Relaxed structures from a DFT study of an ordered monolayer of the thiol C6H5F9S (R-SH → RS* + ½ H2, R = 1H,1H,2H,2H-perfluorohexyl) on bare Ag(111)

They can include metastable forms, forms that only their symmetry keeps from distorting, and reference structures, such as a clean host or a free molecule. Many lattices were held, and may come from another functional. Learned potentials proposed many of the starting structures, and made any amorphous part.

A free molecule (6 C, 9 F, 5 H and 1 S atoms), relaxed in rev-vdW-DF2:
21
pbc="F F F"
S 1.213 -0.631 -4.32
C -0.006 -0.364 -2.994
C 0.643 -0.228 -1.615
C -0.392 -0.048 -0.523
F -1.311 -1.079 -0.556
F -1.098 1.129 -0.709
C 0.219 -0.006 0.909
F 0.677 -1.264 1.209
F 1.297 0.842 0.895
C -0.743 0.471 2.047
F -1.984 -0.067 1.863
F -0.842 1.83 1.993
C -0.283 0.09 3.491
F -1.057 0.744 4.386
F -0.408 -1.236 3.709
F 1.007 0.449 3.691
H 1.791 0.589 -4.248
H -0.656 -1.25 -3.028
H -0.627 0.511 -3.229
H 1.242 -1.122 -1.384
H 1.318 0.641 -1.589

A slab (16 Ag, 6 C, 9 F, 4 H and 1 S atoms), relaxed in rev-vdW-DF2 with the first 8 atoms held:
36
Lattice="2.8826 4.9927 0 -2.8826 4.9927 0 0 0 36" pbc="T T F"
Ag 0 1.664 1
Ag -1.441 4.161 1
Ag 1.441 4.161 1
Ag 0 6.657 1
Ag 0 3.329 3.354
Ag -1.441 5.825 3.354
Ag 1.441 5.825 3.354
Ag 0 8.321 3.354
Ag -1.438 2.51 5.685
Ag 1.439 2.513 5.688
Ag 0 4.986 5.689
Ag 0 9.974 5.734
Ag 0.003 1.669 8.008
Ag -0.001 6.688 7.98
Ag -1.471 4.195 8.106
Ag 1.474 4.209 8.115
S 0.003 3.776 10.105
H -0.421 6.107 10.742
C -0.085 5.203 11.275
H 1.997 5.865 11.254
H -0.853 4.926 12.013
C 1.268 5.421 11.955
H 1.672 4.461 12.312
F 0.671 7.592 12.76
F 0.404 2.323 13.16
C 1.125 6.342 13.154
C -0.425 1.553 13.944
F 0.186 5.832 14.027
F 0.165 0.329 14.104
F -1.162 3.427 15.209
C -0.545 2.219 15.352
F 1.634 3.25 15.383
C 0.801 2.468 16.106
F 1.583 6.415 16.164
F -1.465 6.292 16.382
F 0.526 3.099 17.27

A slab (16 Ag, 6 C, 9 F, 4 H and 1 S atoms), relaxed in rev-vdW-DF2 with the first 8 atoms held:
36
Lattice="-5.7651 0 0 0 -4.9927 0 0 0 36" pbc="T T F"
Ag -2.882 -3.328 1
Ag 0 -3.328 1
Ag -4.324 -0.832 1
Ag -1.441 -0.832 1
Ag -4.324 -4.161 3.354
Ag -1.441 -4.161 3.354
Ag -2.883 -1.664 3.354
Ag 0 -1.664 3.354
Ag -4.314 -2.48 5.721
Ag -1.457 -2.484 5.699
Ag -5.745 -0.009 5.73
Ag -2.899 -4.964 5.76
Ag -0.025 -3.33 8.005
Ag -1.43 -0.821 8.049
Ag -2.872 -3.349 8.13
Ag -4.382 -0.815 8.162
S -3.346 -1.933 10.172
H -5.221 -3.489 10.472
C -4.498 -3 11.146
H -3.873 -3.784 11.601
H -0.092 -1.405 11.746
C -5.218 -2.175 12.209
F -1.35 -3.624 12.309
H -4.489 -1.668 12.862
C -0.336 -3.062 13.071
F -5.376 -4.117 13.588
F -1.791 -1.316 13.716
C -0.99 -2.293 14.259
F -2.902 -3.667 14.579
F -5.75 -1.696 14.971
C -1.852 -3.12 15.26
F -1.092 -4.12 15.795
F -3.188 -1.272 16.047
C -2.448 -2.321 16.467
F -3.247 -3.156 17.173
F -1.469 -1.871 17.28

A slab (16 Ag, 6 C, 9 F, 4 H and 1 S atoms), relaxed in rev-vdW-DF2 with the first 8 atoms held:
36
Lattice="2.8826 4.9927 0 -2.8826 4.9927 0 0 0 36" pbc="T T F"
Ag 0 1.664 1
Ag -1.441 4.161 1
Ag 1.441 4.161 1
Ag 0 6.657 1
Ag 0 3.329 3.354
Ag -1.441 5.825 3.354
Ag 1.441 5.825 3.354
Ag 0 8.321 3.354
Ag -2.872 4.99 5.71
Ag -0.009 4.992 5.709
Ag -1.442 7.485 5.687
Ag 1.439 7.476 5.682
Ag 1.443 4.175 8.008
Ag 0.049 1.648 8.052
Ag -1.433 4.12 8.066
Ag -0.064 6.64 8.064
S 1.384 7.331 10.045
H -2.178 4.518 10.957
H 0.325 4.473 11.221
C -1.684 3.624 11.368
C -0.313 3.955 11.959
H 0.545 8.162 12.126
H 0.196 3.028 12.268
F -0.937 6.098 12.808
F 1.703 5.833 13.136
C -0.452 4.851 13.177
C 0.89 5.071 13.945
F 1.488 3.853 14.115
F -1.364 4.314 14.061
F 0.198 6.974 15.191
F 0.122 1.717 15.337
C 0.791 5.756 15.346
C 2.146 5.985 16.09
F 0.024 4.986 16.173
F 2.723 4.808 16.41
F 1.895 6.67 17.229

A slab (20 Ag, 6 C, 9 F, 4 H and 1 S atoms), relaxed in rev-vdW-DF2 with the first 10 atoms held:
40
Lattice="-7.2064 2.4964 0 0 -4.9927 0 0 0 36" pbc="T T F"
Ag -2.882 -3.328 1
Ag 0 -3.328 1
Ag -4.324 -0.832 1
Ag -1.441 -0.832 1
Ag -5.765 1.664 1
Ag -1.441 -4.161 3.354
Ag -5.765 -1.664 3.354
Ag -2.883 -1.664 3.354
Ag 0 -1.664 3.354
Ag -4.324 0.832 3.354
Ag -4.33 -2.524 5.717
Ag -1.468 -2.528 5.698
Ag -5.76 -0.046 5.727
Ag -0.022 -0.03 5.687
Ag -2.911 -0.02 5.757
Ag -5.823 1.613 8.021
Ag -2.888 -3.397 8.114
Ag -0.034 -3.374 8.065
Ag -1.42 -0.857 8.051
Ag -4.417 -0.862 8.157
S -3.33 -1.966 10.143
H -5.028 1.307 10.491
C -4.504 -2.973 11.149
H -6.007 -1.395 11.198
F -0.089 -1.124 11.563
H -3.885 -3.554 11.849
C -5.506 -2.09 11.894
C -6.578 2.043 12.54
F -0.932 -3.665 12.609
H -5.006 -1.491 12.672
F -2.339 -0.965 13.049
F -6.003 1.078 13.349
C -0.385 -4.639 13.408
C -1.562 -0.445 14.049
F -3.089 -3.591 14.306
F -6.886 -1.542 14.418
F -1.058 -1.464 14.804
C -2.523 0.369 14.976
F -3.512 -0.46 15.389
F -1.881 -4.145 16.06

A slab (20 Ag, 6 C, 9 F, 4 H and 1 S atoms), relaxed in rev-vdW-DF2 with the first 10 atoms held:
40
Lattice="-7.2064 2.4964 0 0 -4.9927 0 0 0 36" pbc="T T F"
Ag -2.882 -3.328 1
Ag 0 -3.328 1
Ag -4.324 -0.832 1
Ag -1.441 -0.832 1
Ag -5.765 1.664 1
Ag -1.441 -4.161 3.354
Ag -5.765 -1.664 3.354
Ag -2.883 -1.664 3.354
Ag 0 -1.664 3.354
Ag -4.324 0.832 3.354
Ag -4.326 -2.513 5.705
Ag -1.434 -2.542 5.727
Ag -5.777 -0.041 5.716
Ag -2.92 -0.041 5.733
Ag -0.025 -0.02 5.701
Ag -5.776 1.643 7.973
Ag -2.899 -3.369 8.065
Ag -0.067 -3.362 8.14
Ag -1.461 -0.872 8.057
Ag -4.289 -0.875 8.182
S -5.811 -0.674 10.177
H -6.266 1.928 10.509
C -5.818 -2.261 11.113
H -4.77 -2.531 11.299
F -1.436 -3.914 11.49
F -1.111 -1.095 11.79
C -0.843 0.152 12.328
C -6.555 -2.137 12.45
F -3.594 -0.619 12.714
H -6.37 -1.157 12.916
H -6.185 2.08 13.143
F -3.516 -3.459 13.246
C -3.135 0.28 13.635
C -1.576 0.232 13.703
F -1.159 -3.631 14.36
F -1.201 -0.853 14.454
F -5.189 0.266 14.829
C -3.868 -0.024 14.982
F -3.763 -1.326 15.318
F -3.377 0.733 15.985

A slab (20 Ag, 6 C, 9 F, 4 H and 1 S atoms), relaxed in rev-vdW-DF2 with the first 10 atoms held:
40
Lattice="-7.2064 2.4964 0 0 -4.9927 0 0 0 36" pbc="T T F"
Ag -2.882 -3.328 1
Ag 0 -3.328 1
Ag -4.324 -0.832 1
Ag -1.441 -0.832 1
Ag -5.765 1.664 1
Ag -1.441 -4.161 3.354
Ag -5.765 -1.664 3.354
Ag -2.883 -1.664 3.354
Ag 0 -1.664 3.354
Ag -4.324 0.832 3.354
Ag -4.355 -2.536 5.723
Ag -1.459 -2.517 5.705
Ag -5.776 -0.021 5.702
Ag -2.871 -0.04 5.733
Ag -0.013 -0.044 5.711
Ag -0.018 -3.388 7.986
Ag -4.339 -0.85 8.048
Ag -2.897 -3.355 8.065
Ag -5.726 1.657 8.137
Ag -1.509 -0.854 8.162
S -7.186 1.219 10.129
H -0.666 -4.039 10.829
H -5.382 -1.329 10.799
C -0.053 -4.831 11.284
F -4.264 -3.455 11.518
C -5.918 -1.726 11.679
H -0.585 -0.211 12.17
H -6.126 -0.864 12.337
C -4.974 -2.667 12.408
F -3.336 -0.954 12.502
F -1.983 -3.216 12.984
F -5.67 1.464 13.239
C -3.943 -1.9 13.293
C -2.814 -2.739 13.963
F -4.643 -1.262 14.284
F -1.324 -0.899 14.412
F -3.367 -3.789 14.634
C -1.904 -1.98 14.985
F -0.925 -2.824 15.388
F -2.602 -1.582 16.067

A slab (24 Ag, 6 C, 9 F, 4 H and 1 S atoms), relaxed in rev-vdW-DF2 with the first 12 atoms held:
44
Lattice="-8.6477 0 0 0 -4.9927 0 0 0 36" pbc="T T F"
Ag -5.765 -3.328 1
Ag -2.882 -3.328 1
Ag 0 -3.328 1
Ag -7.206 -0.832 1
Ag -4.324 -0.832 1
Ag -1.441 -0.832 1
Ag -7.206 -4.161 3.354
Ag -4.324 -4.161 3.354
Ag -1.441 -4.161 3.354
Ag -5.765 -1.664 3.354
Ag -2.883 -1.664 3.354
Ag 0 -1.664 3.354
Ag -7.21 -2.506 5.706
Ag -4.314 -2.488 5.704
Ag -1.434 -2.493 5.732
Ag -5.758 -0.001 5.692
Ag -2.859 -0.01 5.743
Ag -0.01 -4.977 5.754
Ag -7.164 -0.824 8.011
Ag -8.594 -3.339 8.132
Ag -5.75 -3.332 8.06
Ag -2.928 -3.347 8.056
Ag -4.339 -0.843 8.084
Ag -1.481 -0.81 8.141
S -0.925 -2.232 10.169
H -8.036 -0.357 10.46
H -6.723 -2.579 10.78
C -8.368 -1.19 11.1
F -5.614 -0.259 11.156
C -7.176 -2.001 11.606
F -4.449 -2.747 11.854
H -0.286 -0.754 11.938
F -3.08 -0.443 12.122
C -6.105 -1.082 12.163
H -7.48 -2.716 12.387
C -4.895 -1.842 12.783
F -6.631 -0.249 13.132
C -3.669 -0.986 13.228
F -2.095 -2.817 13.301
F -5.362 -2.523 13.877
F -4.092 -4.974 14.049
C -2.554 -1.76 14.009
F -1.517 -0.908 14.218
F -3 -2.191 15.205

A slab (24 Ag, 6 C, 9 F, 4 H and 1 S atoms), relaxed in rev-vdW-DF2 with the first 12 atoms held:
44
Lattice="-1.4413 7.4891 0 -5.7651 0 0 0 0 36" pbc="T T F"
Ag -5.765 1.664 1
Ag -2.882 1.664 1
Ag -4.324 4.161 1
Ag -1.441 4.161 1
Ag -5.765 6.657 1
Ag -2.882 6.657 1
Ag -4.324 0.832 3.354
Ag -1.441 0.832 3.354
Ag -5.765 3.329 3.354
Ag -2.883 3.329 3.354
Ag -4.324 5.825 3.354
Ag -1.441 5.825 3.354
Ag -5.742 0.04 5.687
Ag -2.86 0.039 5.69
Ag -4.301 2.55 5.728
Ag -1.42 2.551 5.721
Ag -2.862 5.029 5.713
Ag -5.744 5.02 5.767
Ag -2.845 6.736 8.029
Ag -5.734 1.707 8.061
Ag -2.855 1.675 8.052
Ag -4.325 4.249 8.137
Ag -1.392 4.224 8.136
Ag -5.74 6.74 8.061
S -2.873 3.894 10.158
H -4.637 6.286 10.582
H -2.118 6.142 10.738
C -2.764 5.395 11.223
F -4.433 0.843 11.443
C -4.141 5.986 11.524
F -1.723 0.645 11.817
H -4.789 5.252 12.027
H -2.272 5.063 12.151
C -4.018 7.216 12.405
F -5.707 2.927 12.584
C -3.934 0.452 12.662
F -2.982 2.599 13.14
F -6.244 7.028 13.206
C -3.895 1.697 13.608
F -3.479 6.88 13.63
C -5.244 2.471 13.774
F -0.416 1.691 14.345
F -5.025 3.544 14.574
F -3.518 1.294 14.856

A slab (24 Ag, 6 C, 9 F, 4 H and 1 S atoms), relaxed in rev-vdW-DF2 with the first 12 atoms held:
44
Lattice="-1.4413 7.4891 0 -5.7651 0 0 0 0 36" pbc="T T F"
Ag -5.765 1.664 1
Ag -2.882 1.664 1
Ag -4.324 4.161 1
Ag -1.441 4.161 1
Ag -5.765 6.657 1
Ag -2.882 6.657 1
Ag -4.324 0.832 3.354
Ag -1.441 0.832 3.354
Ag -5.765 3.329 3.354
Ag -2.883 3.329 3.354
Ag -4.324 5.825 3.354
Ag -1.441 5.825 3.354
Ag -5.744 0.031 5.698
Ag -2.854 0.057 5.737
Ag -4.281 2.522 5.715
Ag -1.419 2.54 5.735
Ag -5.766 5.02 5.721
Ag -2.848 5.025 5.707
Ag -5.698 1.671 8.019
Ag -4.31 4.221 7.99
Ag -5.724 6.693 8.077
Ag -2.834 6.691 8.065
Ag -2.839 1.662 8.167
Ag -1.413 4.233 8.174
S -1.942 2.841 10.223
H -4.295 3.507 10.356
H -2.84 5.545 11.036
C -3.458 3.452 11.073
F -5.447 5.571 11.23
C -3.245 4.806 11.749
H -3.718 2.685 11.815
F -4.792 0.51 12.205
C -4.565 5.334 12.279
F -2.217 0.045 12.39
H -2.532 4.72 12.585
F -5.168 4.399 13.1
C -4.459 6.663 13.084
C -5.82 7.385 13.356
F -6.765 6.469 13.724
F -3.319 1.854 14.259
F -3.858 6.392 14.286
C -4.339 0.985 14.477
F -5.503 1.671 14.462
F -4.185 0.427 15.694
